Relaxed point defects in Fe6CoSi (P4/mmm)

Each is one defect in a periodic cell, named by the atoms that it adds and removes. Nearby atoms may have rearranged, and its site needn't be the most stable one. Unless it was free, the lattice is the bulk crystal's, which may come from another functional.

One interstitial O atom (Co8Fe48OSi8, net moment 136.5 μB), relaxed in r2SCAN with the lattice free:
65
Lattice="-8.0051 0 -5.7944 0 7.9833 5.7945 0 7.9834 -5.7944" pbc="T T T"
Fe -6.01 8.015 -10.098
Fe -6.01 6.005 -8.697
Fe -6.01 8.015 -7.296
Fe -4.004 9.958 -7.246
Fe -6.01 11.966 -6.854
Si -6.01 6.088 -5.887
Fe -4.013 7.975 -5.8
Si -6.01 9.862 -5.712
Fe -3.929 11.966 -5.736
Si -6.01 14.071 -5.712
Fe -6.01 3.983 -4.745
Fe -4.004 5.992 -4.353
Fe -0.011 9.958 -4.353
Fe -2.041 3.983 -4.295
Fe -0.024 5.991 -4.304
Fe -6.01 7.934 -4.304
Fe -2.008 7.975 -4.331
Fe -3.991 9.958 -4.304
Fe -6.01 11.966 -4.311
Fe -1.975 11.966 -4.295
Fe -3.991 13.974 -4.303
Fe -6.01 2.001 -2.902
O -6.01 3.983 -2.902
Co -3.987 3.983 -2.902
Co -0.015 3.983 -2.902
Fe -6.01 5.965 -2.902
Fe -2.019 5.989 -2.902
Co -4.001 7.96 -2.902
Co -0.014 7.989 -2.902
Fe -6.01 9.944 -2.902
Fe -1.996 9.96 -2.902
Co -4.001 11.966 -2.902
Co -0.028 11.966 -2.902
Fe -2.041 3.983 -1.51
Fe -4.004 5.992 -1.452
Fe -0.024 5.991 -1.501
Fe -6.01 7.934 -1.501
Fe -2.008 7.975 -1.473
Fe -3.991 9.958 -1.501
Fe -0.011 9.957 -1.452
Fe -6.01 11.966 -1.494
Fe -1.975 11.966 -1.51
Fe -3.991 13.974 -1.501
Fe -0.011 13.975 -1.452
Fe -0.086 3.983 -0.068
Si -6.01 9.862 -0.093
Fe -3.929 11.966 -0.068
Si -2.008 1.996 -0.005
Si -2.008 5.97 -0.005
Fe -4.013 7.975 -0.005
Fe -0.002 7.975 -0.005
Si -2.008 9.979 -0.005
Si -2.008 13.953 -0.005
Fe -0.002 15.958 -0.005
Fe -0.086 11.966 0.058
Fe -0.011 5.992 1.442
Fe -4.004 9.957 1.442
Fe -2.008 7.975 1.463
Fe -0.024 9.958 1.491
Fe -1.996 5.989 2.892
Co -4.001 7.989 2.892
Co -0.014 7.96 2.892
Fe -2.019 9.96 2.892
Fe -2.008 7.975 4.321
Fe -0.024 9.958 4.293
